Relaxed crystal structures

MgB50C2 (P222), relaxed in r2SCAN:
{"group": "P222", "cell": {"a": 8.668, "b": 8.822, "c": 5.106}, "sites": [["Mg", "1a", 0, 0, 0], ["C", "1d", 0, 0, 0.5], ["C", "1e", 0.5, 0.5, 0], ["B", "1f", 0.5, 0, 0.5], ["B", "1c", 0, 0.5, 0], ["B", "4u", 0.3308, 0.0983, 0.3917], ["B", "4u", 0.1727, 0.4067, 0.111], ["B", "4u", 0.0847, 0.3216, 0.4093], ["B", "4u", 0.4176, 0.1834, 0.0945], ["B", "4u", 0.24, 0.0846, 0.0846], ["B", "4u", 0.0854, 0.2289, 0.088], ["B", "4u", 0.2665, 0.4192, 0.4173], ["B", "4u", 0.4179, 0.2823, 0.416], ["B", "4u", 0.1241, 0.1208, 0.3758], ["B", "4u", 0.3809, 0.3854, 0.1309], ["B", "4u", 0.2464, 0.2474, 0.5855], ["B", "4u", 0.257, 0.2572, 0.916]]}

MgB50C2 (P-4), relaxed in r2SCAN:
{"group": "P-4", "cell": {"a": 8.731, "c": 5.086}, "sites": [["Mg", "1a", 0, 0, 0], ["C", "1b", 0, 0, 0.5], ["C", "1c", 0.5, 0.5, 0], ["B", "2g", 0, 0.5, 0.3215], ["B", "4h", 0.3252, 0.0987, 0.4035], ["B", "4h", 0.1711, 0.4231, 0.1093], ["B", "4h", 0.0886, 0.3289, 0.3952], ["B", "4h", 0.4087, 0.1843, 0.0959], ["B", "4h", 0.2344, 0.0869, 0.0884], ["B", "4h", 0.0838, 0.2341, 0.0838], ["B", "4h", 0.2773, 0.4211, 0.4191], ["B", "4h", 0.4173, 0.2753, 0.4119], ["B", "4h", 0.1207, 0.1237, 0.3754], ["B", "4h", 0.3803, 0.3875, 0.133], ["B", "4h", 0.2438, 0.2519, 0.5869], ["B", "4h", 0.2535, 0.262, 0.917]]}

MgB50C2 (P-42m), relaxed in r2SCAN:
{"group": "P-42m", "cell": {"a": 8.729, "c": 5.114}, "sites": [["Mg", "1a", 0, 0, 0], ["C", "1c", 0, 0, 0.5], ["C", "1d", 0.5, 0.5, 0], ["B", "2f", 0.5, 0, 0.5], ["B", "8o", 0.3284, 0.0957, 0.3911], ["B", "8o", 0.1801, 0.4168, 0.0936], ["B", "8o", 0.2358, 0.0859, 0.0837], ["B", "8o", 0.2752, 0.4199, 0.4131], ["B", "4n", 0.1225, 0.1225, 0.3755], ["B", "4n", 0.3833, 0.3833, 0.1297], ["B", "4n", 0.2477, 0.2477, 0.5836], ["B", "4n", 0.2582, 0.2582, 0.9143]]}

B21C2 (C2/m), relaxed in r2SCAN:
{"group": "C2/m", "cell": {"a": 16.371, "b": 5.636, "c": 7.787, "beta": 110.37}, "sites": [["B", "4i", 0.1119, 0, 0.617], ["B", "8j", 0.062, 0.161, 0.4052], ["B", "4i", 0.0309, 0, 0.7242], ["B", "8j", 0.9563, 0.2558, 0.3927], ["B", "4i", 0.4424, 0, 0.9254], ["B", "4i", 0.2223, 0, 0.733], ["B", "8j", 0.3883, 0.1621, 0.7069], ["B", "8j", 0.2762, 0.1625, 0.9432], ["B", "4i", 0.372, 0, 0.0662], ["B", "4i", 0.2899, 0, 0.5946], ["B", "8j", 0.288, 0.2561, 0.7258], ["B", "8j", 0.38, 0.2552, 0.9296], ["B", "4i", 0.9417, 0, 0.0438], ["B", "4g", 0, 0.2289, 0], ["B", "4i", 0.3362, 0, 0.3323], ["C", "4i", 0.2561, 0, 0.3728], ["C", "4i", 0.4139, 0, 0.2857]]}

B21C2 (C2/m), relaxed in r2SCAN:
{"group": "C2/m", "cell": {"a": 8.738, "b": 16.888, "c": 5.17, "beta": 118.11}, "sites": [["B", "4i", 0.4993, 0, 0.8348], ["B", "8j", 0.34, 0.0536, 0.5223], ["B", "4i", 0.6928, 0, 0.7907], ["B", "8j", 0.4384, 0.085, 0.3058], ["B", "8j", 0.9895, 0.1671, 0.8144], ["B", "8j", 0.8308, 0.2207, 0.5039], ["B", "8j", 0.8237, 0.1125, 0.4903], ["B", "8j", 0.1954, 0.1679, 0.8152], ["B", "8j", 0.9392, 0.2532, 0.305], ["B", "8j", 0.9463, 0.0819, 0.3067], ["B", "4i", 0.1006, 0, 0.9282], ["B", "4g", 0, 0.0786, 0], ["B", "4g", 0, 0.3379, 0], ["C", "8j", 0.1221, 0.3332, 0.8869]]}

SiB24C (P-4n2), relaxed in r2SCAN:
{"group": "P-4n2", "cell": {"a": 8.775, "c": 5.083}, "sites": [["Si", "2c", 0, 0.5, 0.25], ["C", "2b", 0, 0, 0.5], ["B", "8i", 0.0948, 0.3141, 0.3993], ["B", "8i", 0.3236, 0.0907, 0.4022], ["B", "8i", 0.2308, 0.0785, 0.085], ["B", "8i", 0.0858, 0.222, 0.0816], ["B", "8i", 0.1196, 0.1137, 0.3684], ["B", "8i", 0.2473, 0.2432, 0.5854]]}

MgB26 (P-4n2), relaxed in SCAN:
{"group": "P-4n2", "cell": {"a": 8.881, "c": 5.058}, "sites": [["Mg", "2a", 0, 0, 0], ["B", "2c", 0, 0.5, 0.25], ["B", "2b", 0, 0, 0.5], ["B", "8i", 0.0803, 0.3302, 0.3951], ["B", "8i", 0.3176, 0.0979, 0.4062], ["B", "8i", 0.232, 0.088, 0.0876], ["B", "8i", 0.082, 0.2339, 0.0808], ["B", "8i", 0.1189, 0.1279, 0.3714], ["B", "8i", 0.2391, 0.251, 0.5858]]}

Mg2SiB48C2 (C222), relaxed in r2SCAN:
{"group": "C222", "cell": {"a": 12.541, "b": 12.473, "c": 5.066}, "sites": [["Si", "2a", 0, 0, 0], ["Mg", "4k", 0.25, 0.25, 0.2675], ["C", "4k", 0.25, 0.25, 0.7509], ["B", "8l", 0.1395, 0.9541, 0.154], ["B", "8l", 0.3708, 0.9539, 0.1556], ["B", "8l", 0.3275, 0.9095, 0.8373], ["B", "8l", 0.179, 0.9087, 0.8329], ["B", "8l", 0.2531, 0.8706, 0.1227], ["B", "8l", 0.2536, 0.9938, 0.3356], ["B", "8l", 0.455, 0.8696, 0.3463], ["B", "8l", 0.4575, 0.6332, 0.3454], ["B", "8l", 0.4093, 0.6732, 0.6623], ["B", "8l", 0.4108, 0.8251, 0.6608], ["B", "8l", 0.3738, 0.7502, 0.3706], ["B", "8l", 0.4932, 0.7508, 0.1659]]}

B14C (P1), relaxed in SCAN:
{"group": "P1", "cell": {"a": 5.201, "b": 5.07, "c": 5.121, "alpha": 68.3, "beta": 66.65, "gamma": 65.61}, "sites": [["B", "1a", 0.494, 0.494, 0.175], ["B", "1a", 0.5037, 0.1681, 0.4856], ["B", "1a", 0.1718, 0.4885, 0.4986], ["B", "1a", 0.5128, 0.5046, 0.8216], ["B", "1a", 0.5186, 0.8268, 0.5028], ["B", "1a", 0.8398, 0.4948, 0.5026], ["B", "1a", 0.7037, 0.6833, 0.1964], ["B", "1a", 0.7063, 0.1816, 0.6827], ["B", "1a", 0.2049, 0.694, 0.6905], ["B", "1a", 0.3134, 0.294, 0.8057], ["B", "1a", 0.3115, 0.8145, 0.3076], ["B", "1a", 0.8292, 0.2848, 0.2879], ["C", "1a", 0.1308, 0.0892, 0.0881], ["B", "1a", 0.8787, 0.8907, 0.9023], ["B", "1a", 0.213, 0.8127, 0.9626]]}

B28C3 (P1), relaxed in SCAN:
{"group": "P1", "cell": {"a": 8.636, "b": 5.233, "c": 5.698, "alpha": 93.31, "beta": 91.35, "gamma": 59.66}, "sites": [["B", "1a", 0.3345, 0.494, 0.8405], ["B", "1a", 0.4973, 0.1672, -0.01], ["B", "1a", 0.3368, 0.4915, 0.1608], ["B", "1a", 0.6725, 0.5003, 0.1483], ["B", "1a", 0.5112, 0.8278, -0.0013], ["B", "1a", 0.6718, 0.4991, 0.8294], ["B", "1a", 0.4435, 0.6867, 0.7447], ["B", "1a", 0.7004, 0.1828, -0.0134], ["B", "1a", 0.4451, 0.6945, 0.2559], ["B", "1a", 0.5667, 0.3043, 0.2432], ["B", "1a", 0.3075, 0.817, 0.0009], ["B", "1a", 0.5641, 0.2968, 0.733], ["B", "1a", 0.8435, 0.4726, 0.3333], ["B", "1a", 1.0026, 0.154, 0.4916], ["B", "1a", 0.8339, 0.4882, 0.6505], ["B", "1a", 0.1707, 0.5, 0.6543], ["B", "1a", 0.0118, 0.8156, 0.4971], ["B", "1a", 0.1788, 0.4891, 0.3392], ["B", "1a", 0.9484, 0.6666, 0.2538], ["B", "1a", 0.2074, 0.1674, 0.4943], ["B", "1a", 0.9438, 0.6929, 0.745], ["B", "1a", 0.0643, 0.3054, 0.7397], ["B", "1a", 0.8061, 0.8085, 0.4949], ["B", "1a", 0.0725, 0.2834, 0.2399], ["C", "1a", 0.1053, 0.1191, 0.9693], ["B", "1a", 0.091, 0.8206, 0.9128], ["B", "1a", 0.9035, 0.8613, 0.0206], ["B", "1a", 0.9209, 0.1584, 0.0809], ["B", "1a", 0.507, -0.0073, 0.4948], ["C", "1a", 0.6192, 0.1195, 0.4794], ["C", "1a", 0.394, 0.8665, 0.5092]]}

B28C3 (P1), relaxed in r2SCAN:
{"group": "P1", "cell": {"a": 8.65, "b": 5.243, "c": 5.712, "alpha": 93.38, "beta": 91.37, "gamma": 59.67}, "sites": [["B", "1a", 0.3345, 0.494, 0.8405], ["B", "1a", 0.4973, 0.1675, 0.9899], ["B", "1a", 0.3367, 0.4916, 0.1606], ["B", "1a", 0.6728, 0.4999, 0.1479], ["B", "1a", 0.5111, 0.8275, 0.9985], ["B", "1a", 0.6717, 0.4993, 0.8292], ["B", "1a", 0.4434, 0.6867, 0.7445], ["B", "1a", 0.7009, 0.1827, 0.9867], ["B", "1a", 0.4451, 0.6946, 0.2558], ["B", "1a", 0.5667, 0.3043, 0.2431], ["B", "1a", 0.3068, 0.817, 0.0004], ["B", "1a", 0.5642, 0.2967, 0.7327], ["B", "1a", 0.8436, 0.4727, 0.333], ["B", "1a", 0.0025, 0.1544, 0.4914], ["B", "1a", 0.834, 0.4886, 0.6501], ["B", "1a", 0.1704, 0.5007, 0.6547], ["B", "1a", 0.0118, 0.8158, 0.4971], ["B", "1a", 0.1787, 0.489, 0.3394], ["B", "1a", 0.9485, 0.667, 0.2538], ["B", "1a", 0.2074, 0.1675, 0.4943], ["B", "1a", 0.9441, 0.6934, 0.7455], ["B", "1a", 0.0642, 0.3055, 0.7396], ["B", "1a", 0.8061, 0.809, 0.4947], ["B", "1a", 0.0719, 0.2835, 0.2392], ["C", "1a", 0.1054, 0.1193, 0.969], ["B", "1a", 0.091, 0.8203, 0.9118], ["B", "1a", 0.9032, 0.8615, 0.0207], ["B", "1a", 0.9204, 0.1597, 0.0813], ["B", "1a", 0.507, 0.9929, 0.4946], ["C", "1a", 0.6192, 0.1197, 0.4791], ["C", "1a", 0.3939, 0.8665, 0.5093]]}

B26C (P-42m), relaxed in SCAN:
{"group": "P-42m", "cell": {"a": 8.664, "c": 5.136}, "sites": [["C", "1c", 0, 0, 0.5], ["C", "1d", 0.5, 0.5, 0], ["B", "4m", 0, 0.5, 0.3105], ["B", "8o", 0.3226, 0.0958, 0.3951], ["B", "8o", 0.1698, 0.4151, 0.1125], ["B", "8o", 0.2245, 0.0828, 0.0815], ["B", "8o", 0.2789, 0.4186, 0.4173], ["B", "4n", 0.1148, 0.1148, 0.3626], ["B", "4n", 0.3829, 0.3829, 0.1321], ["B", "4n", 0.248, 0.248, 0.5915], ["B", "4n", 0.2564, 0.2564, 0.9202]]}

B28C3 (P1), relaxed in r2SCAN:
{"group": "P1", "cell": {"a": 10.48, "b": 5.241, "c": 5.13, "alpha": 66.72, "beta": 66.8, "gamma": 63.49}, "sites": [["B", "1a", 0.245, 0.49, 0.177], ["B", "1a", 0.2494, 0.1666, 0.491], ["B", "1a", 0.0842, 0.4871, 0.4987], ["B", "1a", 0.2557, 0.5017, 0.8245], ["B", "1a", 0.2546, 0.8242, 0.5084], ["B", "1a", 0.4173, 0.4858, 0.5156], ["B", "1a", 0.3485, 0.6781, 0.1921], ["B", "1a", 0.3523, 0.1672, 0.6982], ["B", "1a", 0.0955, 0.6916, 0.6998], ["B", "1a", 0.1593, 0.3028, 0.8098], ["B", "1a", 0.1517, 0.8134, 0.307], ["B", "1a", 0.4116, 0.2851, 0.3104], ["B", "1a", 0.7514, 0.4444, 0.1999], ["B", "1a", 0.752, 0.1242, 0.516], ["B", "1a", 0.5887, 0.461, 0.5085], ["B", "1a", 0.7574, 0.4674, 0.8459], ["B", "1a", 0.7525, 0.7875, 0.5346], ["B", "1a", 0.9169, 0.4717, 0.5281], ["B", "1a", 0.8417, 0.6455, 0.2209], ["B", "1a", 0.8537, 0.149, 0.7157], ["B", "1a", 0.5918, 0.6664, 0.7129], ["B", "1a", 0.6568, 0.2744, 0.8313], ["B", "1a", 0.6512, 0.7824, 0.3266], ["B", "1a", 0.9133, 0.2639, 0.3244], ["C", "1a", 0.0649, 0.1132, 0.0793], ["B", "1a", 0.9381, 0.8382, 0.9487], ["B", "1a", 0.0857, 0.8091, 0.0175], ["B", "1a", 0.9147, 0.1456, 0.0156], ["B", "1a", 0.5029, -0.0249, 0.0099], ["C", "1a", 0.5643, 0.0923, 0.1234], ["C", "1a", 0.4396, 0.8587, 0.8991]]}

B44C3 (P1), relaxed in r2SCAN:
{"group": "P1", "cell": {"a": 15.769, "b": 5.179, "c": 5.199, "alpha": 67.49, "beta": 65.61, "gamma": 65.59}, "sites": [["B", "1a", 0.1647, 0.494, 0.174], ["B", "1a", 0.1631, 0.1758, 0.4921], ["B", "1a", 0.0567, 0.4828, 0.5076], ["B", "1a", 0.1713, 0.5071, 0.8214], ["B", "1a", 0.17, 0.8268, 0.5126], ["B", "1a", 0.2817, 0.4842, 0.5131], ["B", "1a", 0.2367, 0.6843, 0.1965], ["B", "1a", 0.2306, 0.1816, 0.6851], ["B", "1a", 0.0643, 0.6861, 0.7108], ["B", "1a", 0.1053, 0.303, 0.8163], ["B", "1a", 0.1036, 0.8105, 0.3151], ["B", "1a", 0.2719, 0.2823, 0.3064], ["B", "1a", 0.5063, 0.4172, 0.2254], ["B", "1a", 0.5036, 0.1051, 0.5449], ["B", "1a", 0.3967, 0.438, 0.5295], ["B", "1a", 0.5098, 0.4338, 0.8861], ["B", "1a", 0.5098, 0.7462, 0.5704], ["B", "1a", 0.6172, 0.425, 0.5663], ["B", "1a", 0.5739, 0.6149, 0.2392], ["B", "1a", 0.5716, 0.1131, 0.7458], ["B", "1a", 0.4039, 0.6335, 0.7378], ["B", "1a", 0.4421, 0.2454, 0.8575], ["B", "1a", 0.448, 0.7345, 0.362], ["B", "1a", 0.6136, 0.2279, 0.3559], ["B", "1a", 0.8379, 0.4081, 0.2334], ["B", "1a", 0.8383, 0.09, 0.5471], ["B", "1a", 0.7302, 0.4104, 0.5535], ["B", "1a", 0.8416, 0.437, 0.8751], ["B", "1a", 0.8384, 0.7545, 0.5656], ["B", "1a", 0.9462, 0.4553, 0.5477], ["B", "1a", 0.8978, 0.6192, 0.2495], ["B", "1a", 0.9054, 0.1244, 0.7389], ["B", "1a", 0.7317, 0.6238, 0.7522], ["B", "1a", 0.7751, 0.2324, 0.8683], ["B", "1a", 0.7718, 0.7406, 0.3656], ["B", "1a", 0.9449, 0.2426, 0.3469], ["C", "1a", 0.0457, 0.1034, 0.0947], ["B", "1a", 0.9604, 0.8223, 0.9683], ["B", "1a", 0.0577, 0.8072, 0.0266], ["B", "1a", 0.9432, 0.1265, 0.0482], ["B", "1a", 0.3853, 0.0276, 0.1635], ["B", "1a", 0.2968, 0.8914, 0.8709], ["B", "1a", 0.3998, -0.0433, 0.845], ["B", "1a", 0.2985, -0.0419, 0.1469], ["B", "1a", 0.672, -0.0702, 0.0513], ["C", "1a", 0.7155, 0.0378, 0.1677], ["C", "1a", 0.6306, 0.8107, 0.9397]]}
